Relaxed crystal structures

AgZn2AlTe4 (I-4), relaxed in r2SCAN+rVV10:
{"group": "I-4", "cell": {"a": 6.159, "c": 12.325}, "sites": [["Ag", "2a", 0, 0, 0], ["Zn", "2b", 0, 0, 0.5], ["Al", "2c", 0, 0.5, 0.25], ["Zn", "2d", 0, 0.5, 0.75], ["Te", "8g", 0.2401, 0.2434, 0.372]]}
